Relaxed surfaces of ThGe4S6 (P-1)

Miller indices refer to the conventional cell with roughly a = 7.3 Å, b = 6.8 Å, c = 6.8 Å, alpha = 83.0°, beta = 104.9°, gamma = 122.8°. A slab's termination, or an adsorbate's site, needn't be the most stable one. Unless it was free, the lattice is the bulk crystal's, which may come from another functional.

A (1-11) slab (12 Ge, 18 S and 3 Th atoms), relaxed in r2SCAN+rVV10:
33
Lattice="6.9617 0 0 1.8678 9.8943 0 0 0 28.7174" pbc="T T F"
Ge 4.72 1.684 8.129
S 7.525 9.354 8.131
S 2.648 0.763 9.424
Ge 5.704 8.488 9.511
S 5.789 2.528 9.946
Th 0.067 0.159 10.406
S 2.913 7.402 10.676
Ge 3.462 1.304 11.716
S 6.607 9.092 11.672
Ge 7.963 6.303 11.781
S 1.689 3.921 11.947
S 1.456 0.392 12.812
Ge 3.898 7.876 12.838
Ge 6.713 3.042 13.133
S 5.441 5.194 13.337
S 1.892 6.861 13.926
Th 3.021 4.289 14.359
S 4.15 1.717 14.792
S 7.564 3.383 15.381
Ge 6.291 5.535 15.584
Ge 2.145 0.701 15.879
S 4.587 8.185 15.906
S 4.354 4.656 16.771
Ge 5.042 2.274 16.936
Ge 2.581 7.273 17.001
S 8.265 9.379 17.046
S 3.13 1.175 18.041
Th 5.976 8.418 18.311
S 7.216 6.049 18.772
Ge 0.339 0.09 19.206
S 3.395 7.814 19.294
Ge 1.323 6.893 20.588
S 7.347 9.117 20.586

A (2-10) slab (16 Ge, 24 S and 4 Th atoms), relaxed in r2SCAN+rVV10 with the first 16 atoms held:
44
Lattice="7.0013 0 0 -0.5342 11.5772 0 0 0 29.0242" pbc="T T F"
Ge 2.133 9.02 12.645
Ge 5.778 3.566 12.805
Th 2.373 5.304 12.799
Ge 5.969 7.042 12.792
Ge 2.613 1.588 12.952
S 1.063 7.373 14.101
S 4.831 5.314 14.182
S 1.448 3.197 14.36
S 4.445 1.461 14.664
S 0.528 10.921 14.843
S 4.296 8.862 14.923
Ge 3.28 3.069 16.072
Ge 0.115 1.092 16.219
Ge 6.391 9.193 16.232
Th 2.986 10.931 16.226
Ge 3.226 7.215 16.379
S 2.94 1.766 8.003
S 2.503 9.125 8.02
S 5.688 11.233 7.96
Ge 5.172 1.349 9.302
Ge 4.58 9.512 9.284
Th 1.224 11.237 9.268
Ge 1.863 3.198 9.504
Ge 1.452 7.563 9.526
S 3.645 11.226 10.734
S 0.638 1.668 10.777
S 0.324 9.158 10.947
S 3.269 7.392 11.215
S 3.674 3.247 11.448
S -0.088 5.272 11.445
S 2.219 1.411 17.576
S 5.447 10.963 17.579
S 2.09 8.843 17.809
S 5.035 7.077 18.078
S 5.255 2.99 18.247
S 1.714 5.009 18.291
Ge 4.03 1.46 19.52
Ge 3.907 8.672 19.498
Ge 0.721 3.309 19.722
Ge 0.779 6.723 19.74
Th 4.135 4.998 19.757
S 2.953 2.891 21.022
S 2.855 7.11 21.004
S 6.672 5.002 21.064
